Relaxed surfaces of AgSn2P3 (Cmc21)

Miller indices refer to the conventional cell with roughly a = 12.3 Å, b = 7.1 Å, c = 6.7 Å. A slab's termination, or an adsorbate's site, needn't be the most stable one. Unless it was free, the lattice is the bulk crystal's, which may come from another functional.

A (110) slab (4 Ag, 12 P and 8 Sn atoms), relaxed in r2SCAN+rVV10:
24
Lattice="6.7622 0 0 0 7.0693 0 0 0 24.7348" pbc="T T F"
P 5.926 2.132 7.126
P 2.551 4.716 7.146
Sn 3.634 2.615 7.797
Ag 0.216 4.281 7.767
Sn 3.304 5.829 9.245
P 2.408 1.101 9.334
Sn 6.616 1.221 9.341
P 5.866 5.854 9.302
Ag 3.439 2.338 11.222
P 2.48 4.646 11.335
Sn 6.678 4.64 11.374
P 5.887 2.288 11.478
P 2.506 1.205 13.257
Sn 3.297 5.922 13.361
P 5.861 5.916 13.399
Ag 0.058 1.155 13.513
Sn 3.234 2.272 15.393
P 5.789 2.392 15.401
P 2.485 4.708 15.432
Sn 6.685 4.734 15.49
Sn 0.253 0.878 16.938
Ag 3.597 6.281 16.968
P 2.545 1.362 17.608
P 5.932 5.847 17.589

A (110) slab (4 Ag, 12 P and 8 Sn atoms), relaxed in r2SCAN+rVV10:
24
Lattice="6.7622 0 0 0 7.0693 0 0 0 26.7395" pbc="T T F"
Sn 3.316 0.201 7.848
P 5.893 7.059 7.854
Sn 6.75 4.732 9.034
P 5.646 1.647 9.11
P 2.633 4.979 9.173
Ag 3.371 2.596 9.437
Ag 0.063 1.105 11.257
P 2.527 1.208 11.316
P 5.965 5.807 11.311
Sn 3.408 5.906 11.371
P 5.931 2.264 13.268
Sn 3.375 2.361 13.363
Sn 6.756 4.653 13.377
P 2.55 4.75 13.471
Sn 0.027 1.108 15.369
P 2.583 1.207 15.428
P 5.908 5.806 15.424
Ag 3.444 5.909 15.483
Ag 6.752 4.418 17.303
P 6.015 2.035 17.566
P 2.265 5.367 17.629
Sn 3.369 2.282 17.706
Sn 6.697 6.813 18.891
P 2.512 7.024 18.885

A (010) slab (6 Ag, 18 P and 12 Sn atoms), relaxed in r2SCAN+rVV10 with the first 12 atoms held:
36
Lattice="6.7622 0 0 0 12.2365 0 0 0 22.7998" pbc="T T F"
P 2.54 6.118 10.742
P 2.523 2.018 10.826
Sn 6.726 1.993 10.829
P 2.523 10.219 10.826
Sn 6.726 10.243 10.829
Ag 0.075 6.118 10.851
Ag 3.456 0 11.948
Sn 3.344 4.125 11.971
P 5.904 4.1 11.973
Sn 3.344 8.112 11.971
P 5.904 8.136 11.973
P 5.921 0 12.058
P 2.645 4.064 7.03
P 2.645 8.172 7.03
P 2.763 0 7.072
Ag 0.433 0 7.808
Sn 0.388 4.188 7.873
Sn 0.388 8.049 7.873
Sn 3.316 2.044 8.379
P 5.931 2.044 8.419
Ag 3.279 6.118 8.361
P 5.758 6.118 8.407
Sn 3.316 10.193 8.379
P 5.931 10.193 8.419
P 2.377 0 14.393
Ag 6.66 0 14.438
P 2.549 4.074 14.381
Sn 6.697 4.074 14.421
P 2.549 8.162 14.381
Sn 6.697 8.162 14.421
Sn 3.769 1.931 14.927
Sn 3.769 10.306 14.927
Ag 3.814 6.118 14.992
P 6.145 6.118 15.728
P 6.026 2.054 15.769
P 6.026 10.182 15.769

A (100) slab (4 Ag, 12 P and 8 Sn atoms), relaxed in r2SCAN+rVV10:
24
Lattice="6.7622 0 0 0 7.0832 0 0 0 26.6365" pbc="T T F"
P 2.754 3.998 7.745
Ag 0.61 2.806 8.037
Sn 6.415 5.657 8.765
Sn 3.299 1.727 9.037
P 2.311 5.619 9.13
P 5.876 1.228 9.173
P 5.859 4.829 11.202
Sn 6.675 2.408 11.293
Sn 3.301 4.706 11.34
P 2.499 2.3 11.424
Ag 0.028 5.942 13.212
P 5.847 1.141 13.292
P 2.466 5.943 13.345
Ag 3.409 1.142 13.424
P 5.88 4.784 15.213
Sn 6.682 2.378 15.296
Sn 3.294 4.675 15.344
P 2.478 2.254 15.434
P 5.692 1.464 17.507
P 2.495 5.855 17.464
Sn 6.681 5.356 17.599
Sn 3.034 1.427 17.872
Ag 3.991 4.278 18.6
P 6.135 3.085 18.892

A (111) slab (12 Ag, 36 P and 24 Sn atoms), relaxed in r2SCAN+rVV10 with the first 28 atoms held:
72
Lattice="9.7828 0 0 4.6942 13.1913 0 0 0 28.1631" pbc="T T F"
Ag 6.224 1.155 11.742
Ag 3.679 7.751 11.742
P 7.927 5.572 11.88
P 5.382 12.168 11.88
Sn 10.136 1.417 12.48
Sn 7.591 8.012 12.48
P 2.201 5.927 12.623
P 9.439 12.523 12.623
Sn 3.558 3.941 13.212
Sn 10.797 10.537 13.212
P 7.888 1.738 13.468
P 5.343 8.334 13.468
Sn 7.642 4.153 13.959
Sn 5.098 10.749 13.959
P 2.138 2.084 14.188
P 9.376 8.679 14.188
Sn 3.609 0.082 14.692
Sn 10.848 6.678 14.692
P 5.342 4.606 14.923
P 12.581 11.201 14.923
Ag 7.676 0.403 15.58
Ag 5.132 6.999 15.58
P 9.397 4.854 15.686
P 6.852 11.449 15.686
Ag 1.115 2.958 16.283
Ag 8.354 9.554 16.283
P 5.362 0.78 16.421
P 2.818 7.376 16.421
P 4.05 3.81 7.574
P 6.216 3.974 7.913
P 4.373 10.367 7.979
Ag 6.064 12.024 8.109
Sn 6.349 8.635 8.182
Sn 8.365 1.999 8.251
Sn 3.022 6.015 8.511
P 10.417 6.627 8.579
P 3.264 0.104 8.657
Sn 10.008 11.962 8.835
Sn 2.97 2.452 9.514
Sn 10.189 8.97 9.551
P 7.222 0.168 9.715
P 4.843 7.132 9.734
Sn 13.448 11.382 10.119
Sn 6.049 4.97 10.219
P 10.296 2.74 10.259
P 7.823 9.354 10.365
Ag 10.301 5.249 10.816
Ag 7.738 11.85 10.868
P 11.974 9.615 11.231
P 4.743 3.031 11.251
Sn 5.053 3.195 17.001
Sn 12.208 9.848 16.987
P 9.401 1.185 17.145
P 6.97 7.718 17.242
Sn 5.849 12.481 17.749
Sn 8.145 5.576 17.789
P 2.761 3.598 17.913
P 10.026 10.203 18.163
P 4.389 10.526 18.543
Sn 2.351 5.992 18.567
Sn 9.833 12.727 18.666
P 6.58 3.942 18.824
Sn 5.23 8.177 18.884
Sn 8.21 2.036 19.224
Ag 2.087 2.018 19.606
P 7.482 12.908 19.613
P 9.855 5.519 19.709
Ag 11.53 9.001 19.774
Ag 12.765 11.767 20.019
P 10.068 3.489 20.389
P 3.464 7.306 20.393
P 6.679 0.453 20.5
